Relaxed structures: Fm-3m Al(111) on Pmn21 Ag3PS4(010)

14 cells of Al(111) on 2 of Ag3PS4(010), with [2-31] along [100]; the film is strained by +1.6% and +0.7% in the plane and −0.7% along its normal. The learned potential PET-MAD placed the film on the substrate, for up to three pairs of terminations. DFT then relaxed up to 6 Å on each side of the interface, with the rest of the substrate held and the rest of the film rigid, and the same atoms of each slab alone.

The interface (Ag48Al84P16S64), relaxed in r2SCAN+rVV10:
212
Lattice="0 7.5571 0 -12.9774 0 0 0 0 53.76" pbc="T T F"
S -6.92 2.116 7.265
S -0.432 2.116 7.265
S -6.921 5.45 7.272
S -0.432 5.45 7.272
Ag -9.123 1.743 8.244
Ag -2.635 1.743 8.244
P -12.803 3.782 8.308
S -10.75 3.775 8.308
P -6.315 3.782 8.308
S -4.261 3.775 8.308
Ag -9.127 5.804 8.255
Ag -2.638 5.804 8.255
Ag -6.659 0.006 8.727
Ag -0.17 0.006 8.727
S -10.489 0 9.317
S -4 0 9.317
S -7.201 3.778 10.202
S -0.712 3.778 10.202
Ag -9.858 3.776 10.703
Ag -3.369 3.776 10.703
S -7.51 7.554 11.141
S -1.022 7.554 11.141
P -9.559 0 11.163
P -3.07 0 11.163
Ag -12.65 2.185 11.814
Ag -6.161 2.185 11.814
Ag -12.65 5.371 11.815
Ag -6.161 5.371 11.815
S -10.201 1.675 12.172
S -3.712 1.675 12.172
S -10.201 5.882 12.172
S -3.712 5.882 12.172
S -6.957 2.103 14.3
S -0.468 2.103 14.3
S -6.957 5.454 14.3
S -0.468 5.454 14.3
Ag -9.396 1.687 14.618
Ag -2.907 1.687 14.618
Ag -9.396 5.87 14.618
Ag -2.907 5.87 14.618
P -12.811 3.778 15.325
S -10.771 3.778 15.342
P -6.322 3.778 15.325
S -4.282 3.778 15.342
Ag -6.51 0 15.661
Ag -0.021 0 15.661
S -10.432 0 16.14
S -3.943 0 16.14
S -7.188 3.778 17.187
S -0.699 3.778 17.187
Ag -9.754 3.778 17.666
Ag -3.265 3.778 17.666
P -9.566 0 18.002
S -7.527 0 17.985
P -3.078 0 18.002
S -1.038 0 17.985
Ag -12.64 2.092 18.708
Ag -6.152 2.092 18.708
Ag -12.64 5.465 18.708
Ag -6.152 5.465 18.708
S -10.201 1.675 19.027
S -3.712 1.675 19.027
S -10.201 5.882 19.027
S -3.712 5.882 19.027
S -6.957 2.103 21.155
S -0.468 2.103 21.155
S -6.957 5.454 21.155
S -0.468 5.454 21.155
Ag -9.396 1.687 21.473
Ag -2.907 1.687 21.473
Ag -9.396 5.87 21.473
Ag -2.907 5.87 21.473
P -12.811 3.778 22.18
S -10.771 3.778 22.197
P -6.322 3.778 22.18
S -4.282 3.778 22.197
Ag -6.51 0 22.515
Ag -0.021 0 22.515
S -10.432 0 22.995
S -3.943 0 22.995
S -7.188 3.778 24.041
S -0.699 3.778 24.041
Ag -9.754 3.778 24.521
Ag -3.265 3.778 24.521
S -7.527 0 24.839
S -1.038 0 24.839
P -9.566 0 24.857
P -3.078 0 24.857
Ag -12.64 2.092 25.563
Ag -6.152 2.092 25.563
Ag -12.64 5.465 25.563
Ag -6.152 5.465 25.563
S -10.201 1.675 25.881
S -3.712 1.675 25.881
S -10.201 5.882 25.881
S -3.712 5.882 25.881
S -6.957 2.103 28.01
S -0.468 2.103 28.01
S -6.957 5.454 28.01
S -0.468 5.454 28.01
Ag -9.381 1.641 28.334
Ag -2.891 1.849 28.282
Ag -9.391 5.728 28.295
Ag -2.883 5.994 28.345
P -6.311 3.78 29.04
S -4.264 3.878 29.039
S -10.79 3.713 29.063
P -12.841 3.778 29.096
Ag -6.672 0.009 29.386
Ag -0.189 0 29.375
S -4.102 0.178 29.662
S -10.558 7.456 29.672
S -7.09 3.655 30.94
S -0.593 3.787 31.036
Ag -9.621 3.705 31.334
Ag -3.14 4.15 31.342
P -9.737 7.352 31.533
S -1.325 0.115 31.627
P -3.384 0.301 31.564
S -7.691 7.292 31.659
S -4.074 2.014 32.498
S -10.621 5.751 32.512
S -4.297 6.238 32.549
S -10.329 1.514 32.566
Ag -12.853 1.954 32.927
Ag -7.519 2.057 33.053
Ag -6.944 5.051 33.092
Ag -1.321 5.569 33.135
Al -3.637 1.955 34.923
Al -10.15 5.89 34.92
Al -9.275 1.014 35.028
Al -4.551 6.823 34.965
Al -8.304 3.695 35.072
Al -12.053 0.451 35.205
Al -6.375 1.438 35.237
Al -0.912 2.594 35.172
Al -11.104 3.186 35.174
Al -5.467 4.146 35.156
Al -2.732 4.645 35.184
Al -12.879 5.301 35.235
Al -7.409 6.444 35.206
Al -1.814 7.418 35.184
Al -7.655 0.449 37.434
Al -4.824 0.93 37.415
Al -2.094 1.489 37.423
Al -12.287 2.043 37.42
Al -9.498 2.569 37.39
Al -6.748 3.136 37.378
Al -3.945 3.608 37.44
Al -1.147 4.198 37.42
Al -11.308 4.751 37.429
Al -8.582 5.283 37.389
Al -5.791 5.814 37.389
Al -3.028 6.327 37.401
Al -0.253 6.893 37.449
Al -10.424 7.428 37.402
Al -3.314 0.393 39.693
Al -0.533 0.933 39.693
Al -10.73 1.473 39.693
Al -7.949 2.013 39.693
Al -5.168 2.553 39.693
Al -2.387 3.092 39.693
Al -12.584 3.632 39.693
Al -9.803 4.172 39.693
Al -7.022 4.712 39.693
Al -4.241 5.252 39.693
Al -1.46 5.791 39.693
Al -11.657 6.331 39.693
Al -8.876 6.871 39.693
Al -6.095 7.411 39.693
Al -11.966 0.393 41.974
Al -9.185 0.933 41.974
Al -6.404 1.473 41.974
Al -3.623 2.013 41.974
Al -0.842 2.553 41.974
Al -11.039 3.092 41.974
Al -8.258 3.632 41.974
Al -5.477 4.172 41.974
Al -2.696 4.712 41.974
Al -12.893 5.252 41.974
Al -10.112 5.791 41.974
Al -7.331 6.331 41.974
Al -4.55 6.871 41.974
Al -1.769 7.411 41.974
Al -7.634 0.385 44.251
Al -4.853 0.924 44.251
Al -2.072 1.464 44.251
Al -12.269 2.004 44.251
Al -9.488 2.544 44.251
Al -6.707 3.084 44.251
Al -3.926 3.623 44.251
Al -1.145 4.163 44.251
Al -11.342 4.703 44.251
Al -8.561 5.243 44.251
Al -5.78 5.783 44.251
Al -2.999 6.322 44.251
Al -0.218 6.862 44.251
Al -10.415 7.402 44.251
Al -3.309 0.376 46.554
Al -0.528 0.916 46.554
Al -10.725 1.456 46.554
Al -7.944 1.995 46.554
Al -5.163 2.535 46.554
Al -2.382 3.075 46.554
Al -12.579 3.615 46.554
Al -9.798 4.155 46.554
Al -7.017 4.694 46.554
Al -4.236 5.234 46.554
Al -1.455 5.774 46.554
Al -11.652 6.314 46.554
Al -8.871 6.854 46.554
Al -6.09 7.393 46.554

The strained slab of Fm-3m Al(111) alone (Al84), relaxed in r2SCAN+rVV10:
84
Lattice="0 7.5571 0 -12.9774 0 0 0 0 25.6" pbc="T T F"
Al -11.997 0.439 7.079
Al -9.216 0.979 7.079
Al -6.435 1.519 7.079
Al -3.654 2.059 7.079
Al -0.873 2.599 7.079
Al -11.07 3.138 7.079
Al -8.289 3.678 7.079
Al -5.508 4.218 7.079
Al -2.727 4.758 7.079
Al -12.924 5.298 7.079
Al -10.143 5.837 7.079
Al -7.362 6.377 7.079
Al -4.581 6.917 7.079
Al -1.8 7.457 7.079
Al -7.667 0.434 9.383
Al -4.886 0.973 9.383
Al -2.105 1.513 9.383
Al -12.301 2.053 9.383
Al -9.521 2.593 9.383
Al -6.74 3.133 9.383
Al -3.959 3.672 9.383
Al -1.178 4.212 9.383
Al -11.374 4.752 9.383
Al -8.594 5.292 9.383
Al -5.813 5.832 9.383
Al -3.032 6.372 9.383
Al -0.251 6.911 9.383
Al -10.447 7.451 9.383
Al -3.339 0.43 11.66
Al -0.558 0.97 11.66
Al -10.755 1.51 11.66
Al -7.974 2.05 11.66
Al -5.193 2.59 11.66
Al -2.412 3.129 11.66
Al -12.609 3.669 11.66
Al -9.828 4.209 11.66
Al -7.047 4.749 11.66
Al -4.266 5.289 11.66
Al -1.485 5.828 11.66
Al -11.682 6.368 11.66
Al -8.901 6.908 11.66
Al -6.12 7.448 11.66
Al -11.991 0.43 13.941
Al -9.21 0.97 13.941
Al -6.429 1.51 13.941
Al -3.648 2.05 13.941
Al -0.867 2.59 13.941
Al -11.064 3.129 13.941
Al -8.283 3.669 13.941
Al -5.502 4.209 13.941
Al -2.721 4.749 13.941
Al -12.918 5.289 13.941
Al -10.137 5.828 13.941
Al -7.356 6.368 13.941
Al -4.575 6.908 13.941
Al -1.794 7.448 13.941
Al -7.659 0.422 16.218
Al -4.878 0.962 16.218
Al -2.098 1.501 16.218
Al -12.294 2.041 16.218
Al -9.513 2.581 16.218
Al -6.732 3.121 16.218
Al -3.951 3.661 16.218
Al -1.171 4.2 16.218
Al -11.367 4.74 16.218
Al -8.586 5.28 16.218
Al -5.805 5.82 16.218
Al -3.025 6.359 16.218
Al -0.244 6.899 16.218
Al -10.44 7.439 16.218
Al -3.334 0.413 18.521
Al -0.553 0.953 18.521
Al -10.75 1.493 18.521
Al -7.969 2.032 18.521
Al -5.188 2.572 18.521
Al -2.407 3.112 18.521
Al -12.604 3.652 18.521
Al -9.823 4.192 18.521
Al -7.042 4.731 18.521
Al -4.261 5.271 18.521
Al -1.48 5.811 18.521
Al -11.677 6.351 18.521
Al -8.896 6.891 18.521
Al -6.115 7.43 18.521
